Relaxed structures from a DFT study of one HF molecule in amorphous sp²-bonded BN

They can include metastable forms, forms that only their symmetry keeps from distorting, and reference structures, such as a clean host or a free molecule. Many lattices were held, and may come from another functional. Learned potentials proposed many of the starting structures, and made any amorphous part.

A cell of the film with one added HF (66 B, 1 F, 1 H and 66 N atoms), relaxed in r2SCAN+rVV10:
134
Lattice="10.9926 0.2315 -0.1493 0.2331 10.9581 -0.2662 -0.1488 -0.2657 10.8609" pbc="T T T"
N 10.722 7.457 -0.027
B 9.357 7.913 0.005
B 8.09 1.869 0.147
N 8.109 7.152 0.145
B 8.897 10.51 0.3
B 0.129 5.816 0.406
N 3.786 8.852 0.639
B 3.019 3.273 0.704
N 7.784 4.634 0.747
B 5.201 8.612 0.662
B 3.02 0.864 0.792
N 3.875 2.086 0.816
B 7.998 6.047 1.082
N 7.853 2.196 1.505
N 3.251 4.371 1.596
B 6.718 10.506 1.615
N 8.169 10.718 1.581
B 5.014 2.03 1.728
N 0.831 5.489 1.687
N 6.103 9.137 1.725
B 3.115 9.607 1.685
B 7.886 3.585 1.805
H 0.403 3.795 1.826
B 2.326 5.466 1.817
N 5.552 0.655 1.946
F 0.172 2.856 1.923
N 3.11 0.066 1.99
N 2.851 6.671 2.363
B 8.11 1.123 2.452
B 4.449 4.303 2.458
N 8.329 6.294 2.479
B 4.29 0.487 2.724
N 2.26 9.054 2.666
N 5.12 3.04 2.785
B 1.917 7.692 2.778
B 4.199 6.731 2.858
B 9.048 5.133 3.013
N 4.932 5.515 3.009
B 0.283 6.053 3.033
B 6.087 8.52 3.019
N 8.416 3.869 3.098
N 4.792 7.92 3.44
N 10.366 5.343 3.482
B 7.577 6.865 3.556
N 0.782 7.278 3.595
N 8.525 1.436 3.81
B 8.988 2.831 3.915
N 7.288 8.31 3.86
B 2.244 9.711 3.95
N 4.419 1.098 4.045
B 5.074 2.403 4.154
B 5.518 5.564 4.359
N 3.605 9.951 4.484
N 6.851 5.926 4.56
B 4.161 8.548 4.58
B 0.526 8.207 4.745
N 1.007 9.57 4.704
B 10.399 4.688 4.772
B 4.375 -0.001 4.938
N 9.999 3.266 4.869
B 8.907 0.699 5.042
B 7.675 8.219 5.261
N 10.319 0.877 5.498
N 5.386 2.981 5.482
N 4.561 5.352 5.487
N 8.625 7.104 5.519
B 0.651 10.672 5.625
B 10.69 2.282 5.665
B 7.748 5.923 5.661
N 5.665 10.851 5.686
B 9.997 6.932 5.788
N 4.062 7.856 5.816
N 10.447 5.534 5.919
N 10.963 8.017 5.878
B 6.962 10.289 5.858
N 8.044 0.03 6.014
B 4.527 4.039 6.047
B 3.881 6.424 6.148
N 7.06 8.907 6.365
N 0.768 2.449 6.729
N 8.091 5.018 6.707
B 5.819 2.353 6.766
B 9.521 4.852 6.822
N 1.379 0.015 6.919
B 4.412 8.678 6.954
B 8.807 10.938 7.14
B 4.586 0.163 7.163
N 3.68 3.746 7.219
B 2.479 9.897 7.168
B 1.527 1.373 7.341
N 2.964 6.155 7.264
B 0.582 8.079 7.295
N 3.928 10.04 7.277
N 1.961 8.565 7.407
N 4.774 1.549 7.528
N 6.956 2.848 7.562
B 0.546 3.611 7.614
B 6.655 8.256 7.646
B 2.753 4.758 7.686
B 3.632 2.389 7.795
B 7.62 4.143 7.756
N 10.144 4.057 7.821
N 5.278 7.986 7.909
N 9.107 9.707 7.866
B 2.672 7.412 8
N 8.739 1.121 8.293
N 2.473 1.723 8.394
N 1.522 4.357 8.392
B 10.433 9.619 8.441
N 10.896 8.18 8.473
B 7.698 2.076 8.589
N 7.502 7.976 8.775
B 8.544 8.911 8.955
N 11.013 10.775 9.039
N 8.198 4.567 9.096
B 9.695 4.571 9.087
B 4.743 7.662 9.208
N 3.291 7.571 9.303
B 9.491 0.544 9.455
B 2.091 1.698 9.762
B 1.129 4.002 9.763
N 7.477 2.458 9.97
B 0.329 7.92 10.036
B 1.212 10.306 10.028
N 10.775 4.761 10.089
B 7.004 7.446 10.078
B 7.676 3.859 10.253
N 5.597 7.629 10.376
B 2.761 8.326 10.414
N 1.389 8.89 10.44
N 9.024 9.034 10.385
N 1.938 3.01 10.479
N 1.909 0.45 10.576
N 8.816 0.506 10.708

A cell of the film with one added HF (66 B, 1 F, 1 H and 66 N atoms), relaxed in r2SCAN+rVV10:
134
Lattice="10.9926 0.2315 -0.1493 0.2331 10.9581 -0.2662 -0.1488 -0.2657 10.8609" pbc="T T T"
N 10.689 7.45 -0.054
B 9.335 7.906 -0.011
B 8.07 1.861 0.14
N 8.089 7.142 0.131
B 8.883 10.506 0.298
B 0.129 5.814 0.412
N 3.779 8.854 0.649
B 3.018 3.284 0.707
N 7.773 4.627 0.732
B 5.194 8.613 0.671
B 3.019 0.865 0.795
N 3.87 2.089 0.813
B 7.991 6.04 1.067
N 7.842 2.191 1.501
N 3.263 4.388 1.581
B 6.71 10.503 1.618
N 8.162 10.717 1.582
B 5.007 2.032 1.729
N 0.862 5.593 1.661
N 6.1 9.135 1.733
B 3.114 9.61 1.698
B 7.878 3.583 1.792
B 2.329 5.479 1.828
N 5.546 0.655 1.945
N 3.106 0.071 1.997
N 2.872 6.666 2.417
B 8.097 1.12 2.451
B 4.444 4.304 2.466
N 8.339 6.288 2.459
B 4.288 0.488 2.731
N 2.269 9.057 2.684
N 5.11 3.035 2.787
B 1.934 7.691 2.805
B 4.213 6.722 2.898
B 9.073 5.132 2.985
N 4.943 5.502 3.035
B 0.306 6.072 3.008
B 6.101 8.514 3.026
N 8.438 3.866 3.073
N 10.392 5.339 3.443
B 7.59 6.852 3.54
N 4.814 7.917 3.465
N 0.79 7.288 3.613
N 8.526 1.437 3.807
B 8.989 2.832 3.905
N 7.311 8.297 3.854
B 2.253 9.714 3.966
N 4.426 1.092 4.052
B 5.06 2.406 4.157
B 5.541 5.556 4.377
N 3.614 9.954 4.497
F 2.163 3.59 4.623
N 6.882 5.913 4.552
B 4.17 8.551 4.591
B 10.43 4.695 4.734
N 1.011 9.58 4.718
N 10.019 3.268 4.839
B 0.536 8.208 4.755
B 4.382 0.002 4.951
B 8.904 0.703 5.045
B 7.69 8.208 5.259
H 1.792 3.142 5.4
N 10.318 0.891 5.509
N 5.373 2.98 5.486
N 4.606 5.369 5.526
N 8.642 7.099 5.535
B 10.7 2.291 5.641
B 0.651 10.681 5.632
B 7.774 5.913 5.654
N 5.67 10.867 5.706
B 10.014 6.923 5.791
N 4.054 7.866 5.827
N 10.467 5.521 5.9
N 10.971 8.016 5.886
B 6.96 10.283 5.859
N 8.047 0.024 6.009
B 4.536 4.05 6.061
B 3.898 6.432 6.164
N 7.056 8.9 6.352
N 0.831 2.485 6.661
N 8.115 4.992 6.689
B 5.812 2.349 6.763
B 9.543 4.827 6.801
N 1.374 0.031 6.931
B 4.402 8.69 6.96
B 8.804 10.933 7.137
B 4.582 0.172 7.178
N 3.694 3.76 7.243
B 2.473 9.907 7.183
B 1.546 1.384 7.338
N 2.97 6.166 7.274
B 0.58 8.084 7.303
N 3.92 10.053 7.285
N 1.957 8.578 7.419
N 4.766 1.558 7.542
N 6.958 2.836 7.549
B 0.568 3.632 7.604
B 6.647 8.254 7.637
B 7.634 4.125 7.739
B 2.767 4.774 7.702
B 3.637 2.406 7.815
N 10.165 4.032 7.808
N 5.269 8.002 7.913
N 9.1 9.703 7.862
B 2.669 7.422 8.007
N 8.736 1.115 8.292
N 2.464 1.738 8.402
N 1.53 4.362 8.399
B 10.424 9.613 8.444
N 10.89 8.181 8.475
B 7.69 2.066 8.582
N 7.493 7.966 8.764
B 8.53 8.907 8.948
N 11.005 10.769 9.043
N 8.211 4.541 9.08
B 9.706 4.553 9.079
B 4.734 7.678 9.212
N 3.284 7.581 9.311
B 9.483 0.537 9.455
B 2.078 1.697 9.774
B 1.122 4.002 9.771
N 7.456 2.446 9.963
B 0.315 7.913 10.041
B 1.203 10.296 10.034
N 10.772 4.751 10.086
B 6.989 7.444 10.069
B 7.669 3.848 10.24
N 5.589 7.642 10.377
B 2.752 8.326 10.427
N 8.996 9.033 10.38
N 1.915 3.001 10.495
N 1.377 8.884 10.45
N 1.901 0.445 10.582
N 8.81 0.506 10.709

A cell of the film with one added HF (66 B, 1 F, 1 H and 66 N atoms), relaxed in r2SCAN+rVV10:
134
Lattice="10.9926 0.2315 -0.1493 0.2331 10.9581 -0.2662 -0.1488 -0.2657 10.8609" pbc="T T T"
N 10.693 7.454 -0.058
B 9.339 7.913 -0.011
B 8.072 1.87 0.147
N 8.093 7.149 0.135
B 8.887 10.513 0.302
B 0.132 5.817 0.417
N 3.782 8.811 0.642
B 3.031 3.278 0.716
N 7.773 4.636 0.746
B 5.2 8.591 0.654
B 3.05 0.849 0.778
N 3.893 2.084 0.834
B 7.998 6.049 1.077
N 7.837 2.198 1.509
N 3.265 4.39 1.592
B 6.72 10.495 1.633
N 8.163 10.723 1.587
N 0.865 5.603 1.668
N 6.11 9.126 1.709
B 3.12 9.586 1.675
B 5.022 2.033 1.76
B 7.884 3.59 1.803
B 2.33 5.487 1.83
N 3.152 0.035 1.954
N 5.565 0.658 2.041
N 2.87 6.673 2.426
B 8.102 1.128 2.462
B 4.462 4.327 2.452
N 8.355 6.296 2.47
B 4.279 0.484 2.74
N 2.255 9.068 2.662
N 5.124 3.058 2.796
B 1.927 7.702 2.805
B 4.217 6.739 2.883
B 9.087 5.136 2.992
N 4.963 5.527 3.006
B 0.307 6.081 3.016
B 6.101 8.519 3.01
N 8.451 3.871 3.081
N 4.811 7.933 3.448
N 10.408 5.336 3.453
B 7.601 6.864 3.548
N 0.791 7.296 3.62
N 8.535 1.443 3.814
N 7.304 8.311 3.848
B 9.004 2.838 3.918
B 2.23 9.748 3.934
N 4.274 1.178 4.061
F 1.674 1.397 4.08
H 2.65 1.448 4.086
B 5.039 2.449 4.162
B 5.538 5.571 4.359
N 3.617 9.965 4.458
N 6.873 5.927 4.557
B 4.164 8.56 4.573
N 1.014 9.59 4.713
B 10.422 4.701 4.755
B 0.538 8.226 4.76
B 4.358 0.023 4.924
N 10.02 3.275 4.863
B 8.914 0.711 5.054
B 7.673 8.228 5.256
N 10.313 0.89 5.527
N 5.391 3.004 5.481
N 4.571 5.368 5.486
N 8.629 7.123 5.527
B 0.66 10.695 5.63
N 5.676 10.894 5.629
B 10.707 2.293 5.67
B 7.762 5.934 5.662
B 10.004 6.95 5.788
N 4.043 7.866 5.804
B 6.959 10.301 5.837
N 10.452 5.55 5.902
N 10.965 8.038 5.888
N 8.041 0.039 6.016
B 4.535 4.061 6.055
B 3.872 6.434 6.137
N 7.034 8.919 6.35
N 8.103 5.029 6.708
B 5.828 2.366 6.759
N 0.772 2.461 6.752
B 9.534 4.87 6.817
N 1.39 0.03 6.93
B 4.411 8.68 6.939
B 4.596 0.178 7.131
B 8.806 10.947 7.14
N 3.689 3.759 7.226
B 2.49 9.911 7.168
N 3.948 10.051 7.249
N 2.955 6.162 7.252
B 0.584 8.099 7.301
B 1.537 1.387 7.352
N 1.967 8.582 7.414
N 4.782 1.557 7.511
N 6.962 2.856 7.556
B 0.555 3.622 7.631
B 6.644 8.261 7.636
B 2.756 4.767 7.694
B 3.644 2.399 7.797
N 10.156 4.087 7.823
B 7.632 4.15 7.754
N 5.267 7.98 7.897
N 9.1 9.716 7.865
B 2.667 7.416 7.993
N 8.738 1.128 8.298
N 2.492 1.735 8.404
N 1.535 4.362 8.417
B 10.427 9.626 8.445
N 10.893 8.192 8.473
B 7.695 2.081 8.589
N 7.494 7.979 8.762
B 8.531 8.92 8.95
N 8.203 4.562 9.098
B 9.702 4.575 9.096
N 11.01 10.778 9.051
B 4.734 7.652 9.196
N 3.284 7.558 9.297
B 9.487 0.548 9.461
B 2.101 1.698 9.77
B 1.131 3.999 9.785
N 7.459 2.458 9.971
B 0.32 7.917 10.036
B 1.218 10.297 10.028
N 10.775 4.745 10.106
B 6.995 7.439 10.063
B 7.667 3.86 10.252
N 5.59 7.618 10.361
B 2.756 8.303 10.415
N 1.389 8.882 10.441
N 8.999 9.041 10.383
N 1.932 2.995 10.505
N 1.927 0.44 10.571
N 8.811 0.515 10.716

A cell of the film with one added HF (66 B, 1 F, 1 H and 66 N atoms), relaxed in r2SCAN+rVV10:
134
Lattice="10.9552 0.1116 -0.0539 0.1115 10.958 -0.0725 -0.0525 -0.0723 10.4392" pbc="T T T"
B 2.25 9.919 -0.016
N 8.067 5.552 0.137
B 9.684 10.37 0.065
B 3.875 1.931 0.179
B 4.736 6.731 0.244
B 8.644 6.97 0.21
N 9.956 0.851 0.318
B 5.722 0.124 0.387
N 3.272 6.932 0.401
N 10.088 7.153 0.526
B 0.398 0.648 0.624
N 6.685 3.475 0.592
B 6.764 5.012 0.566
N 5.598 5.831 1.067
B 10.827 8.239 1.126
N 10.117 9.55 1.244
N 7.72 1.286 1.356
B 9.182 1.257 1.441
N 2.654 10.061 1.362
N 3.244 1.663 1.467
B 2.408 6.944 1.535
B 7.395 2.724 1.585
N 1.265 7.992 1.596
B 2.36 0.568 1.701
N 5.914 10.853 1.792
N 0.955 0.929 1.905
F 10.304 4.329 2.007
B 7.224 0.106 2.059
B 1.836 9.244 2.209
H 9.418 4.04 2.291
B 5.263 5.7 2.512
B 3.12 2.519 2.634
B 9.597 9.751 2.59
N 2.829 6.2 2.668
N 8.161 10.118 2.725
N 9.688 1.463 2.771
N 8.039 3.249 2.831
N 2.225 3.683 2.805
B 3.135 4.792 2.781
B 0.158 1.451 2.942
B 5.306 10.229 2.938
N 4.539 4.522 2.976
B 7.424 9.035 3.336
N 5.818 6.683 3.45
N 6.013 9.118 3.502
B 8.661 2.124 3.602
N 1.757 9.578 3.643
B 5.188 7.965 3.7
N 4.096 10.688 3.686
N 4.03 2.284 3.755
B 4.927 3.424 3.803
B 1.181 3.54 3.797
B 7.354 4.088 3.825
B 7.24 6.638 3.757
N 8.092 7.826 3.76
N 10.265 9.091 3.76
B 2.824 7.04 3.86
B 3.228 9.541 3.933
B 9.536 7.878 4.026
N 3.771 8.174 3.969
N 0.657 2.194 4.071
N 7.865 5.393 4.139
B 4.437 1.036 4.277
N 6.229 3.345 4.408
B 0.645 9.149 4.446
B 0.554 6.028 4.516
N 10.154 6.631 4.467
N 0.683 4.585 4.676
N 1.77 6.84 4.732
N 8.102 1.776 4.927
B 6.632 2.056 4.916
B 8.964 5.87 4.992
N 5.591 1.073 5.243
B 0.109 1.908 5.341
N 10.276 0.86 5.729
N 0.887 8.776 5.893
B 8.85 1.029 5.971
B 0.408 4.214 6.026
B 1.711 7.58 5.982
N 0.369 2.847 6.371
N 8.814 6.038 6.383
B 5.221 1.079 6.643
B 10.857 0.352 6.946
B 10.146 6.369 6.941
B 10.85 8.898 6.94
N 0.06 5.085 7.135
N 4.349 2.098 7.249
N 2.135 6.891 7.215
N 8.318 0.634 7.33
B 3.226 5.855 7.433
N 4.529 6.468 7.396
N 10.361 10.11 7.443
B 4.478 3.574 7.461
N 5.792 4.241 7.519
B 8.002 5.675 7.506
N 10.622 7.56 7.508
N 5.893 0.22 7.639
B 5.72 5.697 7.589
B 0.712 2.408 7.669
N 0.806 0.998 7.805
N 3.243 4.377 7.792
N 4.64 9.09 7.899
B 7.054 1.067 7.968
N 6.915 6.487 8.002
B 7.014 3.629 8.132
B 0.99 6.959 8.084
B 9.121 10.565 8.058
B 4.732 7.69 8.241
N 8.194 4.407 8.268
N 3.042 0.129 8.44
B 3.656 1.482 8.363
B 0.131 4.513 8.428
B 5.668 10.082 8.368
B 3.438 9.664 8.474
N 6.896 2.294 8.723
N 1 3.396 8.716
B 2.443 3.507 8.726
B 1.627 0.382 8.8
B 6.656 7.136 9.274
N 3.194 2.432 9.417
N 10.244 5.174 9.438
N 2.58 8.882 9.389
N 8.787 9.972 9.387
B 8.851 4.858 9.521
N 1.148 6.704 9.49
N 5.253 7.307 9.559
B 7.565 9.266 9.817
N 6.287 10.031 9.762
B 2.343 7.503 9.868
B 6.204 2.339 9.995
N 1.206 -0.054 10.069
B 10.852 6.313 10.065
N 7.659 7.839 10.113
N 5.166 1.354 10.337

A cell of the film with one added HF (66 B, 1 F, 1 H and 66 N atoms), relaxed in r2SCAN+rVV10:
134
Lattice="10.9552 0.1116 -0.0539 0.1115 10.958 -0.0725 -0.0525 -0.0723 10.4392" pbc="T T T"
B 2.255 9.927 -0.015
N 8.053 5.558 0.119
B 9.686 10.384 0.061
B 3.881 1.928 0.18
B 4.736 6.721 0.241
B 8.645 6.97 0.208
N 9.969 0.861 0.317
B 5.731 0.121 0.381
N 3.274 6.939 0.394
N 10.088 7.146 0.539
B 0.407 0.655 0.628
N 6.668 3.476 0.578
B 6.753 5 0.562
N 5.592 5.828 1.069
B 10.829 8.246 1.127
N 10.122 9.556 1.24
N 7.726 1.283 1.326
B 9.182 1.276 1.43
N 2.656 10.063 1.363
N 3.247 1.665 1.468
B 2.41 6.948 1.53
B 7.383 2.724 1.583
N 1.267 7.995 1.591
B 2.363 0.57 1.707
N 5.922 10.854 1.787
N 0.958 0.933 1.913
B 7.234 0.113 2.048
B 1.839 9.246 2.209
B 5.264 5.7 2.518
B 3.125 2.518 2.634
B 9.601 9.755 2.585
N 2.817 6.198 2.662
N 8.169 10.127 2.723
N 9.685 1.505 2.761
N 7.952 3.208 2.837
N 2.218 3.681 2.805
B 3.132 4.794 2.783
B 0.154 1.455 2.948
B 5.316 10.232 2.934
N 4.534 4.527 2.989
B 7.433 9.04 3.333
N 5.826 6.683 3.446
N 6.021 9.12 3.498
B 8.636 2.144 3.597
N 1.762 9.576 3.642
B 7.252 6.636 3.735
N 8.102 7.823 3.734
B 5.197 7.968 3.695
N 4.102 10.69 3.681
N 4.029 2.288 3.759
B 4.92 3.433 3.829
B 1.201 3.524 3.823
B 7.334 4.082 3.826
N 10.271 9.091 3.753
B 2.828 7.042 3.855
B 3.235 9.543 3.928
B 9.541 7.878 4.013
N 3.777 8.174 3.957
N 0.668 2.184 4.084
N 7.873 5.388 4.109
B 4.441 1.038 4.278
N 10.163 6.625 4.445
B 0.647 9.149 4.443
N 6.209 3.37 4.464
B 0.563 6.028 4.516
N 0.682 4.58 4.677
N 1.782 6.834 4.737
N 8.096 1.791 4.939
B 6.625 2.07 4.939
B 8.973 5.852 4.96
N 5.587 1.074 5.247
B 0.102 1.902 5.348
N 10.268 0.857 5.73
N 0.884 8.771 5.889
B 8.84 1.035 5.977
B 0.404 4.208 6.032
B 1.716 7.583 5.983
N 0.358 2.845 6.377
N 8.83 5.997 6.356
B 5.213 1.086 6.646
B 10.849 0.348 6.947
B 10.151 6.358 6.93
F 7.64 8.772 6.889
B 10.838 8.896 6.931
N 0.071 5.083 7.144
H 7.347 7.875 7.141
N 4.341 2.113 7.246
N 2.141 6.896 7.22
N 8.314 0.642 7.334
B 3.231 5.861 7.427
N 4.54 6.474 7.361
N 10.356 10.105 7.439
B 4.478 3.581 7.464
N 5.795 4.251 7.522
B 8.024 5.637 7.481
N 10.618 7.551 7.495
N 5.875 0.234 7.647
B 5.727 5.701 7.552
B 0.708 2.403 7.673
N 0.802 0.995 7.804
N 3.248 4.39 7.804
N 6.943 6.502 7.946
N 4.64 9.084 7.907
B 7.048 1.067 7.964
B 9.105 10.549 8.045
B 7.011 3.627 8.133
B 0.986 6.955 8.078
B 4.732 7.683 8.229
N 8.202 4.395 8.265
N 3.044 0.132 8.432
B 3.658 1.488 8.363
B 0.137 4.509 8.437
B 5.676 10.08 8.358
B 3.439 9.668 8.473
N 6.886 2.298 8.715
N 1.004 3.392 8.721
B 2.447 3.509 8.733
B 1.629 0.383 8.796
B 6.672 7.103 9.284
N 3.2 2.437 9.421
N 2.577 8.889 9.389
N 8.791 9.978 9.392
B 8.848 4.856 9.518
N 10.247 5.165 9.451
N 1.142 6.711 9.488
N 5.27 7.266 9.539
B 7.572 9.269 9.802
N 6.292 10.024 9.755
B 2.34 7.512 9.865
B 6.199 2.341 9.99
N 1.219 -0.041 10.073
B 10.85 6.319 10.064
N 7.668 7.834 10.092
N 5.166 1.347 10.332

A cell of the film with one added HF (66 B, 1 F, 1 H and 66 N atoms), relaxed in r2SCAN+rVV10:
134
Lattice="10.9552 0.1116 -0.0539 0.1115 10.958 -0.0725 -0.0525 -0.0723 10.4392" pbc="T T T"
B 2.281 9.9 -0.003
N 8.055 5.545 0.122
B 9.689 10.348 0.072
B 3.851 1.924 0.179
B 4.734 6.721 0.241
B 8.633 6.959 0.217
N 9.982 0.811 0.33
B 5.72 0.133 0.386
N 3.263 6.909 0.391
N 6.663 3.471 0.576
B 6.754 4.995 0.556
N 10.08 7.128 0.552
B 0.415 0.599 0.673
F 0.222 3.269 0.731
N 5.592 5.824 1.062
B 10.826 8.216 1.147
N 10.115 9.522 1.248
N 7.735 1.285 1.312
B 9.194 1.267 1.425
N 2.693 10.017 1.373
N 3.224 1.644 1.468
B 2.412 6.922 1.535
B 7.393 2.725 1.577
N 1.266 7.966 1.607
B 2.375 0.52 1.736
N 5.922 10.877 1.792
B 7.237 0.123 2.042
N 0.964 0.829 1.969
B 1.852 9.214 2.215
B 5.273 5.696 2.51
B 3.138 2.5 2.636
B 9.601 9.753 2.588
N 2.851 6.189 2.67
N 8.167 10.13 2.715
N 9.688 1.49 2.761
N 7.955 3.202 2.837
N 2.256 3.673 2.823
B 3.163 4.782 2.792
B 5.313 10.236 2.928
B 0.159 1.426 2.957
N 4.566 4.514 2.988
B 7.43 9.043 3.319
N 5.832 6.686 3.436
N 6.019 9.121 3.483
B 8.648 2.14 3.592
N 1.772 9.556 3.644
N 4.059 2.273 3.748
B 7.255 6.637 3.733
N 8.101 7.832 3.741
B 5.201 7.965 3.69
N 4.101 10.685 3.684
B 4.946 3.421 3.828
B 1.207 3.522 3.796
B 7.345 4.077 3.829
N 10.268 9.104 3.765
B 2.838 7.033 3.862
B 3.241 9.531 3.938
B 9.54 7.888 4.022
N 3.786 8.165 3.973
N 0.674 2.183 4.075
N 7.876 5.389 4.109
B 4.456 1.028 4.282
B 0.651 9.156 4.444
N 6.227 3.361 4.478
B 0.555 6.032 4.5
N 10.156 6.636 4.46
N 0.67 4.581 4.638
N 1.773 6.835 4.728
N 8.113 1.785 4.943
B 6.641 2.061 4.949
B 8.957 5.869 4.974
N 5.599 1.064 5.255
B 0.145 1.91 5.353
N 10.295 0.886 5.761
N 0.892 8.786 5.888
B 8.861 1.046 5.982
B 0.425 4.219 5.997
B 1.708 7.587 5.973
N 0.447 2.858 6.373
N 8.804 6.051 6.365
B 5.221 1.075 6.651
B 10.14 6.391 6.903
B 10.854 8.915 6.934
B 10.857 0.379 6.986
N 0.059 5.102 7.084
N 2.126 6.903 7.21
N 8.323 0.632 7.338
N 4.342 2.095 7.255
B 3.212 5.866 7.425
N 4.514 6.47 7.409
B 4.469 3.57 7.454
N 5.773 4.244 7.527
B 7.991 5.68 7.487
N 10.614 7.575 7.491
N 10.377 10.123 7.461
N 5.894 0.218 7.647
B 5.707 5.697 7.597
B 0.716 2.434 7.686
N 3.224 4.375 7.769
N 0.776 1.036 7.875
N 4.637 9.093 7.9
B 7.056 1.065 7.97
N 6.905 6.488 7.995
B 6.998 3.627 8.123
B 0.981 6.988 8.075
B 9.124 10.566 8.07
N 8.179 4.404 8.239
B 4.726 7.696 8.248
N 3.025 0.131 8.436
B 3.638 1.483 8.363
B 0.106 4.572 8.385
B 5.667 10.082 8.374
B 3.432 9.666 8.468
N 6.885 2.295 8.714
N 0.972 3.453 8.748
B 2.446 3.534 8.717
B 1.623 0.394 8.839
B 6.654 7.136 9.273
N 3.153 2.438 9.415
N 10.2 5.246 9.363
N 2.589 8.873 9.388
N 8.785 9.964 9.392
B 8.823 4.875 9.489
N 1.131 6.724 9.48
N 5.251 7.31 9.562
B 7.562 9.266 9.822
N 6.283 10.03 9.768
B 2.342 7.497 9.865
B 6.19 2.343 9.99
B 10.83 6.34 10.042
N 1.347 10.891 10.033
N 7.659 7.834 10.113
H 0.499 3.203 10.236
N 5.14 1.355 10.322

A cell of the film with one added HF (66 B, 1 F, 1 H and 66 N atoms), relaxed in r2SCAN+rVV10:
134
Lattice="10.8452 0.2062 -0.0122 0.2051 10.6247 0.0853 -0.0116 0.0853 10.9186" pbc="T T T"
N 4.731 0.259 0.089
N 6.766 1.626 0.132
B 10.392 2.676 0.248
N 2.48 3.759 0.261
B 3.373 4.913 0.361
N 10.794 1.324 0.616
B 1.035 7.726 0.606
B 1.375 1.166 0.916
N 10.571 7.44 0.896
B 10.141 10.774 0.938
N 8.853 5.004 1.04
B 5.644 5.652 0.989
B 3.199 8.92 1.128
N 0.082 3.515 1.16
N 4.437 4.932 1.328
B 1.476 3.715 1.363
B 6.939 1.237 1.523
B 4.992 10.55 1.548
N 1.987 8.219 1.603
B 10.004 4.595 1.82
B 8.086 6.021 1.784
N 6.655 5.952 2.001
N 4.081 9.559 2.072
N 5.777 0.674 2.243
N 1.976 1.23 2.231
B 10.05 7.623 2.203
N 8.106 1.696 2.309
N 9.766 10.37 2.321
B 2.852 2.412 2.495
B 4.518 4.11 2.531
N 2.119 3.725 2.628
N 4.223 2.636 2.664
N 8.84 6.956 2.677
B 8.901 0.727 3.05
B 5.418 1.853 2.957
B 1.527 7.897 2.986
N 10.226 4.983 3.222
N 10.921 8.305 3.164
B 10.747 9.723 3.184
B 7.759 2.635 3.349
B 1.758 0.41 3.407
B 6.236 5.737 3.404
H 7.926 8.229 3.36
B 3.934 9.684 3.543
N 5.303 4.66 3.579
B 9.519 6.133 3.721
F 7.487 9.032 3.679
N 6.394 2.557 3.767
B 1.714 3.954 3.997
N 0.736 10.414 4.046
N 3.021 0.136 4.082
B 10.17 3.733 4.061
N 2.264 7.332 4.053
N 8.825 3.222 4.222
B 3.683 7.452 4.442
N 4.431 8.691 4.431
B 5.76 3.636 4.503
N 9.117 0.836 4.551
N 0.645 3.106 4.613
N 2.45 4.966 4.663
N 6.744 6.357 4.656
B 10.49 0.645 4.937
B 1.697 6.215 4.866
N 9.318 6.34 5.139
B 8.649 2.106 5.217
N 4.315 6.418 5.178
B 3.27 0.549 5.436
B 7.934 5.99 5.413
B 1.169 2.067 5.474
B 5.651 6.906 5.463
B 3.47 5.347 5.611
N 2.602 1.809 5.816
B 4.855 9.075 5.792
N 5.746 3.623 5.944
N 0.192 1.182 6.121
N 0.879 6.128 6.081
B 10.294 6.224 6.216
B 7.197 3.779 6.308
N 8.003 2.511 6.422
N 5.672 8.049 6.433
N 4.388 10.369 6.35
N 7.704 5.089 6.555
B 5.233 2.474 6.71
N 5.968 1.255 7.044
N 3.151 5.23 7.034
B 1.779 5.702 7.226
B 2.783 2.07 7.27
B 4.983 0.196 7.43
B 7.309 1.679 7.423
B 0.365 1.269 7.541
N 4.057 2.61 7.623
N 9.758 5.973 7.556
B 8.372 5.578 7.728
B 4.276 5.528 7.923
B 5.572 7.745 7.866
N 1.679 1.668 8.118
N 4.545 6.904 8.432
N 5.232 4.588 8.547
N 10.173 1.239 8.575
N 1.235 5.862 8.554
B 10.646 5.963 8.675
N 6.667 8.204 8.748
N 7.78 1.795 8.77
B 4.612 3.299 8.803
N 5.159 10.142 8.8
N 7.549 5.876 8.91
B 9.162 2.21 9.098
B 6.49 9.54 9.165
B 6.235 5.452 9.326
B 7.656 7.337 9.312
B 1.737 0.973 9.405
N 1.329 10.235 9.522
B 10.748 10.798 9.563
B 1.942 6.525 9.652
B 7.322 1.029 9.918
B 4.457 6.576 9.886
B 2.03 9.07 9.947
N 7.535 10.172 9.899
N 10.06 5.81 9.996
N 4.453 2.649 10.109
N 9.505 3.236 10.116
N 1.332 7.784 10.085
N 8.713 7.939 10.116
B 4.388 10.103 10.101
N 3.182 6.084 10.339
B 8.688 9.4 10.254
N 5.704 6.184 10.519
B 3.042 2.673 10.62
B 9.349 4.72 10.561
B 9.789 7.107 10.635
N 3.371 9.182 10.57
N 9.853 10.205 10.627
N 2.198 1.495 10.652
B 5.292 1.625 10.675
